Relaxed structures from a DFT study of gaseous RuBr2; name: ruthenium dibromide

They can include metastable forms and fragments. An ion may have rearranged or come apart. Learned potentials proposed many of the starting structures.

The neutral form of RuBr2 (2 Br and 1 Ru atoms, quintet), relaxed in ωB97X-D3(BJ):
3
pbc="F F F"
Ru 0 0 0
Br 2.196 -0.175 0.873
Br -2.196 0.175 -0.873

The cation of RuBr2 (2 Br and 1 Ru atoms, charge +1, quartet), relaxed in ωB97X-D3(BJ):
3
pbc="F F F"
Ru 0.116 0.891 -0.102
Br 1.591 -0.583 0.717
Br -1.707 -0.308 -0.615

The anion of RuBr2 (2 Br and 1 Ru atoms, charge -1, quartet), relaxed in ωB97X-D3(BJ):
3
pbc="F F F"
Ru 0.004 0.005 -0.009
Br 2.259 -0.174 0.914
Br -2.263 0.169 -0.905
